Relaxed surfaces of BaGdO2 (R-3m)

Miller indices refer to the conventional cell with roughly a = 3.6 Å, c = 19.0 Å. A slab's termination, or an adsorbate's site, needn't be the most stable one. Unless it was free, the lattice is the bulk crystal's, which may come from another functional.

A (01-12) slab (8 Ba, 8 Gd and 16 O atoms, net moment 2.4 μB), relaxed in r2SCAN:
32
Lattice="7.1617 0 0 3.5808 6.5835 0 0 0 27.5769" pbc="T T F"
Ba 7.151 4.306 7.221
Gd 3.569 2.304 8.149
Ba 7.185 0.058 8.732
O 5.181 1.585 9.418
O 1.999 1.551 9.496
O 3.566 4.052 9.541
O 7.163 4.256 9.684
Gd 8.92 3.336 10.868
Gd 5.403 3.35 10.859
Ba 7.197 6.565 10.851
O 3.59 2.485 12.223
O 7.151 2.528 12.247
O 5.425 5.071 12.484
O 8.905 5.065 12.494
Gd 3.582 4.291 13.721
Ba 1.728 0.969 13.782
Ba 5.433 0.979 13.795
Gd 7.161 4.24 13.856
O 5.317 3.46 15.093
O 8.999 3.466 15.083
O 3.592 6.003 15.33
O 7.153 6.046 15.354
Ba 3.545 1.966 16.725
Gd 5.34 5.181 16.718
Gd 8.984 5.195 16.709
O 3.579 4.276 17.893
O 7.177 4.48 18.036
O 5.163 0.396 18.081
O 1.981 0.362 18.159
Ba 7.139 1.889 18.845
Gd 7.173 6.228 19.427
Ba 3.591 4.225 20.356

A (01-12) slab (4 Ba, 4 Gd and 8 O atoms), relaxed in r2SCAN with the first 6 atoms held:
16
Lattice="3.5808 0 0 0 6.5835 0 0 0 27.3365" pbc="T T F"
Gd 0 2.318 12.196
Ba 1.79 5.61 12.196
O 1.79 3.113 13.548
O 0 0.549 13.788
Gd 1.79 1.344 15.14
Ba 0 4.636 15.14
O 0 2.444 8.331
Ba 0 0.123 9.007
Gd 1.79 3.286 9.273
O 1.79 1.488 10.837
O 0 4.128 10.758
O 0 2.174 16.5
O 1.79 6.117 16.579
Gd 0 0.376 18.064
Ba 1.79 3.539 18.329
O 1.79 1.217 19.006

A (0001) slab (4 Ba, 4 Gd and 8 O atoms), relaxed in r2SCAN:
16
Lattice="3.5808 0 0 0 6.2022 0 0 0 28.301" pbc="T T F"
Ba 1.79 3.501 8.036
O 0 2.256 9.778
O 1.79 5.054 9.99
Gd 1.79 1.034 10.836
Gd 0 4.148 11.179
O 0 0.112 12.117
O 1.79 2.983 12.216
Ba 0 2.053 14.119
Ba 1.79 5.186 14.181
O 0 4.252 16.084
O 1.79 0.924 16.183
Gd 1.79 3.089 17.122
Gd 0 0.001 17.464
O 0 2.183 18.311
O 1.79 4.98 18.523
Ba 0 3.736 20.265

A (0001) slab (8 Ba, 8 Gd and 16 O atoms), relaxed in r2SCAN:
32
Lattice="6.2022 0 0 0 7.1617 0 0 0 28.301" pbc="T T F"
Ba 0.432 0.842 7.874
Ba 3.537 4.505 7.874
O 1.936 0.03 9.856
O 5.294 1.767 9.921
O 2.194 3.588 9.922
O 5.038 5.324 9.856
Gd 4.107 0.002 10.882
Gd 1.006 5.353 10.882
Gd 1.062 1.808 11.126
Gd 4.163 3.547 11.127
O 3.152 1.731 12.222
O 0.051 3.624 12.222
O 3.053 5.406 12.175
O 6.154 7.111 12.175
Ba 5.147 5.367 14.123
Ba 2.046 7.15 14.123
Ba 5.19 1.786 14.178
Ba 2.089 3.569 14.178
O 4.084 0.043 16.079
O 1.081 1.825 16.126
O 4.183 3.53 16.126
O 0.983 5.311 16.079
Gd 3.073 5.389 17.175
Gd 6.174 7.128 17.174
Gd 3.128 1.772 17.419
Gd 0.027 3.583 17.419
O 1.941 0.007 18.379
O 5.299 1.743 18.445
O 2.199 3.611 18.445
O 5.043 5.348 18.38
Ba 0.598 0.925 20.427
Ba 3.703 4.422 20.427

A (10-11) slab (8 Ba, 8 Gd and 16 O atoms), relaxed in r2SCAN:
32
Lattice="6.5835 0 0 -1.9476 6.8917 0 0 0 28.0381" pbc="T T F"
Ba 3.986 4.946 7.37
Gd 3.3 0.912 8.143
O 4.15 2.834 8.75
O 3.068 6.725 8.845
Ba 0.05 2.185 9.214
O 2.508 0.818 10.159
O 1.546 4.072 10.49
Gd 3.358 2.869 10.986
Gd 2.312 6.163 10.951
O 5.137 1.426 11.735
O 4.073 4.918 11.873
Ba 0.969 0.247 12.38
Ba -0.007 3.737 12.551
O 2.527 2.519 13.175
O 1.489 6.049 13.19
Gd 4.315 1.2 13.974
Gd 3.24 4.649 14.071
O 5.026 3.33 14.871
O 4.117 6.69 14.856
Ba 0.977 2.111 15.494
Ba 0 5.601 15.665
O 3.48 0.929 16.171
O 2.415 4.422 16.308
Gd 4.194 2.978 17.059
Gd 3.293 6.577 17.093
O 6.006 1.777 17.555
O 5.044 5.029 17.886
Ba 0.918 3.663 18.832
O 2.536 6.014 19.2
O 3.402 3.013 19.295
Gd 4.253 4.935 19.902
Ba 3.566 0.901 20.675

A (11-26) slab (16 Ba, 16 Gd and 32 O atoms, net moment 0.2 μB), relaxed in r2SCAN with the first 24 atoms held:
64
Lattice="7.4943 0 0 -3.4219 11.923 0 0 0 28.2283" pbc="T T F"
O 4.554 0.232 11.974
O 2.843 6.193 11.974
Ba 0.651 4.488 12.561
Gd 4.398 4.488 12.561
Ba -1.06 10.45 12.561
Gd 2.687 10.45 12.561
O 5.952 2.784 13.147
O 4.241 8.745 13.147
O 2.843 2.967 13.528
O 1.132 8.928 13.528
Ba 0.651 1.262 14.114
Gd 4.398 1.262 14.114
Ba -1.06 7.224 14.114
Gd 2.687 7.224 14.114
O 4.241 5.519 14.701
O 2.53 11.48 14.701
O 1.132 5.702 15.081
O -0.578 11.664 15.081
Ba -1.06 3.997 15.668
Gd 2.687 3.997 15.668
Ba -2.771 9.959 15.668
Gd 0.976 9.959 15.668
O 4.241 2.293 16.254
O 2.53 8.254 16.254
Ba -1.498 7.927 7.545
Ba 4.016 0.192 7.655
Ba 2.287 5.596 7.871
Gd 0.223 1.939 7.995
O 1.691 0.525 8.69
O 0.08 6.314 8.754
O 6.209 0.618 8.898
O 4.425 6.435 8.953
Gd 5.977 4.884 9.487
Gd 4.269 10.789 9.5
O 0.077 3.1 9.83
O -1.703 9.142 9.959
O 4.599 3.361 10.595
O 2.861 9.342 10.568
Ba 0.663 7.88 10.705
Ba 2.433 1.819 10.883
Gd 6.089 1.688 11.035
Gd 4.355 7.632 10.959
O -1.517 5.95 11.53
O -3.229 11.88 11.527
O 1.107 2.536 16.698
O -0.603 8.529 16.702
Gd 0.995 6.798 17.194
Gd 2.73 0.854 17.269
Ba 4.651 6.667 17.346
Ba 6.422 0.606 17.523
O 2.485 5.125 17.633
O 0.802 11.067 17.66
O -2.128 11.267 18.27
O -0.487 5.386 18.398
Gd 1.107 3.602 18.741
Gd -0.606 9.619 18.728
O 2.659 2.051 19.275
O 0.876 7.868 19.33
O -0.49 2.171 19.474
O -2.101 7.96 19.538
Gd -0.633 6.547 20.233
Ba 4.797 2.89 20.357
Ba 3.069 8.294 20.573
Ba 1.088 0.559 20.683
